Relaxed structures from a DFT study of one Al atom on free-standing monolayer 1T-PtSe2 with one Se vacancy in the upper face

They can include metastable forms and reference structures, such as a clean host or a free molecule. Learned potentials proposed many of the starting structures, and made any amorphous part.

A slab (AlPt16Se31, net moment 1 μB), relaxed in r2SCAN+rVV10:
48
Lattice="14.737 0 0 -7.3685 12.7626 0 0 0 17" pbc="T T F"
Se 3.877 2.241 7.084
Se 10.883 2.238 7.114
Se 7.377 8.311 7.115
Se 7.368 2.13 7.22
Se 5.526 5.32 7.22
Se 9.217 5.323 7.22
Se -0.008 8.506 7.249
Se 3.675 8.505 7.244
Se -1.85 11.695 7.25
Se 1.833 11.696 7.243
Se -0.021 2.117 7.276
Se -1.838 5.319 7.26
Se 1.832 5.316 7.25
Se -3.683 8.514 7.259
Se -5.547 11.688 7.276
Se 5.516 11.694 7.279
Pt 5.546 1.073 8.55
Pt 9.194 1.077 8.546
Pt 7.372 4.259 8.537
Pt 5.528 7.428 8.547
Pt 1.919 1.109 8.558
Pt 12.806 1.092 8.589
Pt 0 4.252 8.594
Pt 3.7 4.27 8.551
Pt 11.047 4.259 8.568
Pt -1.843 7.446 8.586
Pt 1.836 7.443 8.576
Pt 9.21 7.441 8.568
Pt 7.347 10.548 8.591
Pt -3.688 10.64 8.593
Pt -0.007 10.634 8.576
Pt 3.668 10.628 8.582
Al 0.028 0.021 9.333
Se 3.707 0.031 9.886
Se 11.023 0 9.91
Se 1.879 3.197 9.886
Se 5.538 3.2 9.866
Se 9.201 3.194 9.881
Se 12.876 3.192 9.915
Se -3.684 6.384 9.916
Se 0.001 6.378 9.909
Se 3.682 6.392 9.906
Se 7.364 6.376 9.882
Se -1.846 9.578 9.909
Se 1.833 9.569 9.903
Se 5.509 9.551 9.911
Se 9.202 9.559 9.916
Se 0.005 12.758 9.905

A slab (AlPt16Se31, net moment 1 μB), relaxed in r2SCAN+rVV10:
48
Lattice="14.737 0 0 -7.3685 12.7626 0 0 0 17" pbc="T T F"
Al 7.357 12.758 6.627
Se 0.016 2.245 7.44
Se 5.427 11.644 7.435
Se -5.418 11.657 7.44
Se 10.874 2.227 7.537
Se 7.363 8.308 7.537
Se 3.787 2.189 7.601
Se 7.36 2.129 7.681
Se -1.835 5.33 7.686
Se 1.832 5.331 7.696
Se 5.522 5.314 7.681
Se 9.198 5.313 7.677
Se -3.671 8.512 7.686
Se 0.003 8.512 7.665
Se 3.671 8.518 7.694
Se -1.838 11.687 7.696
Se 1.842 11.687 7.693
Pt 12.918 1.07 8.741
Pt 7.383 10.656 8.741
Pt 1.84 1.065 8.759
Pt 5.504 1.064 9.004
Pt 9.226 1.068 8.99
Pt 3.672 4.239 9.004
Pt 11.045 4.248 8.98
Pt -0.007 4.29 9.032
Pt 7.362 4.253 9.009
Pt -1.84 7.448 8.998
Pt 9.199 7.444 8.98
Pt 1.842 7.451 9.005
Pt 5.536 7.46 8.99
Pt -3.658 10.615 9.032
Pt 0.003 10.636 9.004
Pt 3.661 10.625 9.036
Se 3.554 0.032 10.243
Se 11.184 0.059 10.215
Se 1.803 3.065 10.243
Se 12.909 3.061 10.212
Se 5.641 9.66 10.215
Se 9.103 9.652 10.212
Se 7.37 0.002 10.33
Se 5.516 3.187 10.337
Se 9.214 3.191 10.323
Se -3.682 6.385 10.326
Se 3.685 6.385 10.331
Se 7.368 6.388 10.323
Se -0.002 6.467 10.372
Se -1.771 9.531 10.372
Se 1.778 9.537 10.373

A slab (AlPt16Se31, net moment 1 μB), relaxed in r2SCAN+rVV10:
48
Lattice="14.737 0 0 -7.3685 12.7626 0 0 0 17" pbc="T T F"
Se 3.852 2.231 7.112
Se 10.853 2.235 7.085
Se 7.355 8.296 7.097
Se 7.366 2.126 7.215
Se -1.84 5.319 7.242
Se 5.519 5.323 7.215
Se 9.205 5.318 7.218
Se -3.682 8.508 7.24
Se 0.004 8.51 7.247
Se -1.838 11.695 7.245
Se 0.02 2.126 7.272
Se 1.836 5.324 7.251
Se 3.68 8.517 7.256
Se -5.516 11.71 7.273
Se 1.847 11.695 7.252
Se 5.54 11.7 7.269
Pt 5.532 1.073 8.549
Pt 7.36 4.254 8.534
Pt 11.028 4.27 8.541
Pt 9.207 7.421 8.54
Pt 1.926 1.106 8.592
Pt 9.192 1.069 8.556
Pt 12.822 1.119 8.557
Pt -0.004 4.26 8.585
Pt 3.688 4.258 8.557
Pt -1.842 7.445 8.571
Pt 1.84 7.449 8.581
Pt 5.52 7.437 8.562
Pt 7.385 10.548 8.57
Pt -3.677 10.629 8.581
Pt 0.002 10.635 8.577
Pt 3.688 10.641 8.592
Al 7.336 12.76 9.321
Se 3.704 0 9.914
Se 11.035 0.031 9.888
Se 1.851 3.202 9.915
Se 5.527 3.193 9.879
Se 9.196 3.2 9.867
Se 12.859 3.204 9.884
Se -3.683 6.387 9.901
Se -0.005 6.382 9.903
Se 3.677 6.379 9.91
Se 7.368 6.371 9.872
Se 9.213 9.543 9.894
Se -1.841 9.569 9.9
Se 1.845 9.577 9.907
Se 5.539 9.552 9.899
Se -0.011 12.76 9.906

A slab (Pt16Se31), relaxed in r2SCAN+rVV10:
47
Lattice="14.737 0 0 -7.3685 12.7626 0 0 0 17" pbc="T T F"
Se -0.005 2.176 7.129
Se -5.538 11.76 7.129
Se 5.529 11.76 7.129
Se 3.706 2.199 7.187
Se 7.364 2.198 7.215
Se 11.021 2.199 7.187
Se -1.854 5.367 7.18
Se 1.844 5.368 7.18
Se 5.534 5.367 7.215
Se 9.193 5.367 7.215
Se 7.363 8.534 7.187
Se -3.698 8.562 7.18
Se -0.005 8.565 7.18
Se 3.688 8.562 7.18
Se -1.849 11.765 7.18
Se 1.84 11.765 7.18
Pt 1.805 1.101 8.42
Pt 12.923 1.101 8.42
Pt 7.364 10.73 8.419
Pt 5.498 1.118 8.528
Pt 9.229 1.118 8.528
Pt -0.005 4.297 8.484
Pt 3.666 4.292 8.528
Pt 11.061 4.292 8.528
Pt -1.85 7.499 8.503
Pt 1.84 7.5 8.503
Pt 5.531 7.523 8.528
Pt 9.196 7.522 8.528
Pt -3.701 10.699 8.484
Pt -0.005 10.696 8.503
Pt 3.691 10.699 8.484
Pt 7.364 4.311 8.557
Se 3.603 0.054 9.809
Se 7.364 0.057 9.835
Se 11.124 0.054 9.809
Se -1.807 3.182 9.809
Se 1.797 3.182 9.809
Se -3.69 6.437 9.835
Se -0.005 6.429 9.824
Se 3.68 6.438 9.835
Se -1.855 9.633 9.824
Se 1.845 9.633 9.824
Se -5.567 9.696 9.809
Se 5.558 9.696 9.809
Se 5.509 3.24 9.871
Se 9.218 3.24 9.871
Se 7.364 6.452 9.871
